Relaxed structures: Im-3m Na(110) on I4/mmm MoSi2(001)

10 cells of Na(110) on 12 of MoSi2(001), with [1-1-1] along [120]; the film is strained by +0.7% and −1.6% in the plane and +0.3% along its normal. The learned potential PET-MAD placed the film on the substrate, for up to three pairs of terminations. DFT then relaxed up to 6 Å on each side of the interface, with the rest of the substrate held and the rest of the film rigid, and the same atoms of each slab alone.

The interface (Mo36Na40Si72), relaxed in r2SCAN+rVV10:
148
Lattice="3.1979 6.3958 0 -15.9895 6.3958 0 0 0 34.56" pbc="T T F"
Si -1.597 1.596 6.623
Si -11.19 4.794 6.623
Si -7.992 4.794 6.623
Si -4.794 4.794 6.623
Si -1.597 4.794 6.623
Si 1.601 4.794 6.623
Si -14.388 7.992 6.623
Si -11.19 7.992 6.623
Si -7.992 7.992 6.623
Si -4.794 7.992 6.623
Si -1.597 7.992 6.623
Si -11.19 11.19 6.623
Mo -6.396 3.196 7.863
Mo -3.198 3.196 7.863
Mo 0 3.196 7.863
Mo -12.792 6.394 7.863
Mo -9.594 6.394 7.863
Mo -6.396 6.394 7.863
Mo -3.198 6.394 7.863
Mo 0 6.394 7.863
Mo 3.198 6.394 7.863
Mo -12.792 9.592 7.863
Mo -9.594 9.592 7.863
Mo -6.396 9.592 7.863
Si -1.599 1.598 9.119
Si -11.192 4.795 9.119
Si -7.994 4.795 9.119
Si -4.796 4.795 9.119
Si -1.599 4.795 9.119
Si 1.599 4.795 9.119
Si -14.39 7.993 9.119
Si -11.192 7.993 9.119
Si -7.994 7.993 9.119
Si -4.796 7.993 9.119
Si -1.598 7.993 9.119
Si -11.192 11.191 9.119
Si 0 0 10.423
Si -6.396 3.198 10.423
Si -3.198 3.198 10.423
Si 0 3.198 10.423
Si -12.792 6.396 10.423
Si -9.594 6.396 10.423
Si -6.396 6.396 10.423
Si -3.198 6.396 10.423
Si 0 6.396 10.423
Si -12.792 9.594 10.423
Si -9.594 9.594 10.423
Si -6.396 9.594 10.423
Mo -1.599 1.599 11.694
Mo -11.193 4.797 11.694
Mo -7.995 4.797 11.694
Mo -4.797 4.797 11.694
Mo -1.599 4.797 11.694
Mo 1.599 4.797 11.694
Mo -14.391 7.995 11.694
Mo -11.193 7.995 11.694
Mo -7.995 7.995 11.694
Mo -4.797 7.995 11.694
Mo -1.599 7.995 11.694
Mo -11.193 11.193 11.694
Si 0.001 0 12.991
Si -6.396 3.197 12.99
Si -3.2 3.197 12.99
Si 0.002 3.199 12.997
Si -12.79 6.397 12.992
Si -9.596 6.394 12.994
Si -6.397 6.395 12.997
Si -3.195 6.397 12.99
Si 0 6.397 12.99
Si -12.789 9.595 12.994
Si -9.594 9.593 12.992
Si -6.396 9.594 12.991
Si -1.594 1.602 14.304
Si -11.194 4.792 14.31
Si -7.993 4.797 14.309
Si -4.793 4.802 14.305
Si -1.6 4.793 14.305
Si 1.599 4.797 14.308
Si -14.383 7.999 14.308
Si -11.192 7.995 14.312
Si -8.002 7.99 14.308
Si -4.8 7.993 14.304
Si -1.598 7.996 14.308
Si -11.19 11.198 14.31
Mo -6.385 3.196 15.566
Mo -3.195 3.189 15.567
Mo 0 3.2 15.585
Mo -15.982 6.403 15.567
Mo -12.783 6.387 15.57
Mo -9.598 6.385 15.576
Mo -6.394 6.395 15.584
Mo -3.198 6.407 15.567
Mo -0.008 6.399 15.565
Mo -12.786 9.605 15.575
Mo -9.601 9.603 15.57
Mo -6.402 9.586 15.568
Si -1.609 1.563 16.817
Si -7.993 4.749 16.819
Si -4.762 4.776 16.811
Si -1.629 4.822 16.814
Si 1.6 4.844 16.818
Si -14.352 7.987 16.815
Si -11.192 7.995 16.838
Si -8.031 8.004 16.817
Si -4.783 8.031 16.817
Si -11.175 4.771 16.856
Si -1.596 7.995 16.863
Si -11.209 11.217 16.857
Na 0.068 0.351 18.996
Na -2.646 3.168 19.035
Na -6.241 3.412 18.979
Na -0.125 6.193 18.971
Na -9.177 6.28 18.999
Na -12.612 6.403 18.953
Na -3.682 6.426 19.014
Na -6.452 9.235 19.003
Na -9.767 9.586 18.951
Na -13.201 9.711 18.997
Na 0.198 3.799 21.82
Na -6.5 5.946 21.778
Na -10.755 5.027 22
Na -11.571 11.048 21.99
Na -1.501 0.695 22.123
Na -4.049 3.338 22.128
Na -2.246 6.461 22.111
Na -13.158 7.803 22.134
Na -9.152 8.271 22.135
Na -4.811 9.056 22.128
Na -6.035 2.953 24.921
Na -1.878 3.592 24.921
Na -8.594 5.511 24.921
Na -4.436 6.151 24.921
Na -0.279 6.79 24.921
Na -15.309 7.43 24.921
Na -11.152 8.069 24.921
Na -6.995 8.709 24.921
Na -13.71 10.628 24.921
Na -9.553 11.267 24.921
Na -1.398 0.718 27.886
Na -3.956 3.276 27.886
Na 0.201 3.916 27.886
Na -10.672 5.195 27.886
Na -6.515 5.835 27.886
Na -2.357 6.474 27.886
Na -13.23 7.753 27.886
Na -9.073 8.393 27.886
Na -4.916 9.033 27.886
Na -11.631 10.951 27.886

The strained slab of Im-3m Na(110) alone (Na40), relaxed in r2SCAN+rVV10:
40
Lattice="3.1979 6.3958 0 -15.9895 6.3958 0 0 0 22.4" pbc="T T F"
Na -6.022 2.971 6.916
Na -1.879 3.599 6.909
Na -8.589 5.505 6.909
Na -4.418 6.171 6.877
Na -0.279 6.795 6.884
Na -15.314 7.434 6.878
Na -11.148 8.057 6.902
Na -6.993 8.708 6.878
Na -13.704 10.624 6.909
Na -9.572 11.265 6.895
Na -1.393 0.728 9.752
Na -3.95 3.288 9.771
Na 0.191 3.938 9.774
Na -10.686 5.214 9.767
Na -6.493 5.856 9.752
Na -2.363 6.494 9.754
Na -13.246 7.767 9.756
Na -9.061 8.4 9.762
Na -4.922 9.065 9.767
Na -11.628 10.953 9.774
Na -6.032 2.961 12.708
Na -1.875 3.6 12.708
Na -8.591 5.519 12.708
Na -4.433 6.159 12.708
Na -0.276 6.798 12.708
Na -15.306 7.438 12.708
Na -11.149 8.077 12.708
Na -6.992 8.717 12.708
Na -13.707 10.636 12.708
Na -9.55 11.275 12.708
Na -1.395 0.726 15.673
Na -3.953 3.284 15.673
Na 0.204 3.924 15.673
Na -10.669 5.203 15.673
Na -6.512 5.843 15.673
Na -2.354 6.482 15.673
Na -13.227 7.761 15.673
Na -9.07 8.401 15.673
Na -4.913 9.041 15.673
Na -11.628 10.959 15.673
